Relaxed structures: YGaCO

Superlattices of YGaCO and YInCO were built with (0001) interfaces. Each has n planes of Ga and then n of In, and n was varied. Indices refer to the conventional cell of the ordered crystal (P63mc). Each stands free: its atoms and lattice relaxed, so the two kinds of layer share one in-plane lattice. The two pure crystals are given unstrained, in the same structure.

YGaCO (P63mc), relaxed in HSE06 (VASP):
{"group": "P6_3mc", "cell": {"a": 3.463, "c": 10.471}, "sites": [["C", "2b", "1/3", "2/3", 0.6478], ["Ga", "2a", 0, 0, 0.2148], ["O", "2a", 0, 0, 0.3986], ["Y", "2b", "1/3", "2/3", 0.9984]]}

Y2InGaC2O2 (P3m1), 1 + 1 superlattice, relaxed in PBEsol (VASP):
{"group": "P3m1", "cell": {"a": 3.521, "c": 10.742}, "sites": [["C", "1b", "1/3", "2/3", 0.6534], ["C", "1c", "2/3", "1/3", 0.1269], ["Ga", "1a", 0, 0, 0.717], ["In", "1a", 0, 0, 0.2136], ["O", "1a", 0, 0, 0.415], ["O", "1a", 0, 0, 0.8953], ["Y", "1b", "1/3", "2/3", 0.9879], ["Y", "1c", "2/3", "1/3", 0.5103]]}

Y2InGaC2O2 (P3m1), 1 + 1 superlattice, relaxed in r2SCAN (VASP):
{"group": "P3m1", "cell": {"a": 3.542, "c": 10.824}, "sites": [["C", "1b", "1/3", "2/3", 0.6542], ["C", "1c", "2/3", "1/3", 0.1276], ["Ga", "1a", 0, 0, 0.7174], ["In", "1a", 0, 0, 0.2137], ["O", "1a", 0, 0, 0.4145], ["O", "1a", 0, 0, 0.8947], ["Y", "1b", "1/3", "2/3", 0.9873], ["Y", "1c", "2/3", "1/3", 0.5099]]}

Y2InGaC2O2 (P3m1), 2 + 2 superlattice, relaxed in HSE06 (VASP):
{"group": "P3m1", "cell": {"a": 3.528, "c": 21.607}, "sites": [["C", "1b", "1/3", "2/3", 0.3193], ["C", "1b", "1/3", "2/3", 0.8214], ["C", "1c", "2/3", "1/3", 0.0586], ["C", "1c", "2/3", "1/3", 0.5821], ["Ga", "1a", 0, 0, 0.6142], ["Ga", "1a", 0, 0, 0.8535], ["In", "1a", 0, 0, 0.1015], ["In", "1a", 0, 0, 0.3623], ["O", "1a", 0, 0, 0.2016], ["O", "1a", 0, 0, 0.4624], ["O", "1a", 0, 0, 0.7028], ["O", "1a", 0, 0, 0.9421], ["Y", "1b", "1/3", "2/3", 0.5103], ["Y", "1b", "1/3", "2/3", 0.9886], ["Y", "1c", "2/3", "1/3", 0.2494], ["Y", "1c", "2/3", "1/3", 0.7495]]}

Y2InGaC2O2 (P3m1), 2 + 2 superlattice, relaxed in PBEsol (VASP):
{"group": "P3m1", "cell": {"a": 3.521, "c": 21.484}, "sites": [["C", "1b", "1/3", "2/3", 0.319], ["C", "1b", "1/3", "2/3", 0.8212], ["C", "1c", "2/3", "1/3", 0.058], ["C", "1c", "2/3", "1/3", 0.5822], ["Ga", "1a", 0, 0, 0.614], ["Ga", "1a", 0, 0, 0.853], ["In", "1a", 0, 0, 0.1013], ["In", "1a", 0, 0, 0.3623], ["O", "1a", 0, 0, 0.202], ["O", "1a", 0, 0, 0.463], ["O", "1a", 0, 0, 0.7031], ["O", "1a", 0, 0, 0.9422], ["Y", "1b", "1/3", "2/3", 0.5106], ["Y", "1b", "1/3", "2/3", 0.9885], ["Y", "1c", "2/3", "1/3", 0.2495], ["Y", "1c", "2/3", "1/3", 0.7496]]}

Y2InGaC2O2 (P3m1), 2 + 2 superlattice, relaxed in r2SCAN (VASP):
{"group": "P3m1", "cell": {"a": 3.541, "c": 21.647}, "sites": [["C", "1b", "1/3", "2/3", 0.3194], ["C", "1b", "1/3", "2/3", 0.8215], ["C", "1c", "2/3", "1/3", 0.0584], ["C", "1c", "2/3", "1/3", 0.5825], ["Ga", "1a", 0, 0, 0.6142], ["Ga", "1a", 0, 0, 0.8533], ["In", "1a", 0, 0, 0.1014], ["In", "1a", 0, 0, 0.3624], ["O", "1a", 0, 0, 0.2018], ["O", "1a", 0, 0, 0.4627], ["O", "1a", 0, 0, 0.7028], ["O", "1a", 0, 0, 0.9419], ["Y", "1b", "1/3", "2/3", 0.5104], ["Y", "1b", "1/3", "2/3", 0.9882], ["Y", "1c", "2/3", "1/3", 0.2493], ["Y", "1c", "2/3", "1/3", 0.7493]]}

YInCO (P63mc), relaxed in HSE06 (VASP):
{"group": "P6_3mc", "cell": {"a": 3.589, "c": 11.136}, "sites": [["C", "2b", "1/3", "2/3", 0.6346], ["In", "2a", 0, 0, 0.216], ["O", "2a", 0, 0, 0.4096], ["Y", "2b", "1/3", "2/3", 0.9995]]}
